Relaxed surfaces of Ho2O2Te (I4/mmm)

Miller indices refer to the conventional cell with roughly a = 3.9 Å, c = 12.4 Å. A slab's termination, or an adsorbate's site, needn't be the most stable one. Unless it was free, the lattice is the bulk crystal's, which may come from another functional.

A (100) slab (12 Ho, 12 O and 6 Te atoms), relaxed in r2SCAN+rVV10 with the first 10 atoms held:
30
Lattice="3.8445 0 0 0 12.1336 0 0 0 24.9513" pbc="T T F"
Te 0 0 11.515
O 1.922 3.033 11.515
Ho 0 4.106 11.515
Ho 0 8.027 11.515
O 1.922 9.1 11.515
Ho 1.922 1.96 13.437
O 0 3.033 13.437
Te 1.922 6.067 13.437
O 0 9.1 13.437
Ho 1.922 10.173 13.437
O 1.922 3.089 7.579
O 1.922 9.045 7.579
Ho 0 3.95 7.743
Ho 0 8.184 7.743
Te 0 0 7.765
Te 1.922 6.067 9.251
Ho 1.922 1.887 9.491
Ho 1.922 10.247 9.491
O 0 3.034 9.596
O 0 9.1 9.596
O 1.922 3.033 15.355
O 1.922 9.101 15.355
Ho 0 4.18 15.46
Ho 0 7.954 15.46
Te 0 0 15.7
Ho 1.922 2.117 17.208
Te 1.922 6.067 17.187
Ho 1.922 10.017 17.208
O 0 2.978 17.372
O 0 9.156 17.372

A (100) slab (18 Ho, 18 O and 9 Te atoms), relaxed in r2SCAN+rVV10 with the first 15 atoms held:
45
Lattice="3.8445 0 0 0 12.1336 0 0 0 30.7181" pbc="T T F"
Ho 1.922 1.96 13.437
O 0 3.033 13.437
Te 1.922 6.067 13.437
O 0 9.1 13.437
Ho 1.922 10.173 13.437
Te 0 0 15.359
O 1.922 3.033 15.359
Ho 0 4.106 15.359
Ho 0 8.027 15.359
O 1.922 9.1 15.359
Ho 1.922 1.96 17.281
O 0 3.033 17.281
Te 1.922 6.067 17.281
O 0 9.1 17.281
Ho 1.922 10.173 17.281
O 1.922 3.09 7.573
O 1.922 9.043 7.573
Te 0 0 7.695
Ho 0 3.944 7.745
Ho 0 8.189 7.745
Te 1.922 6.067 9.288
Ho 1.922 1.854 9.468
Ho 1.922 10.279 9.468
O 0 3.003 9.584
O 0 9.131 9.584
O 1.922 3.017 11.48
Ho 0 4.052 11.507
Ho 0 8.082 11.507
O 1.922 9.117 11.48
Te 0 0 11.552
Te 0 0 19.166
O 1.922 3.017 19.238
Ho 0 4.052 19.212
Ho 0 8.082 19.212
O 1.922 9.117 19.238
O 0 3.003 21.134
O 0 9.131 21.134
Ho 1.922 1.854 21.25
Ho 1.922 10.279 21.25
Te 1.922 6.067 21.43
Te 0 0 23.023
Ho 0 3.944 22.973
Ho 0 8.189 22.973
O 1.922 3.09 23.145
O 1.922 9.043 23.145
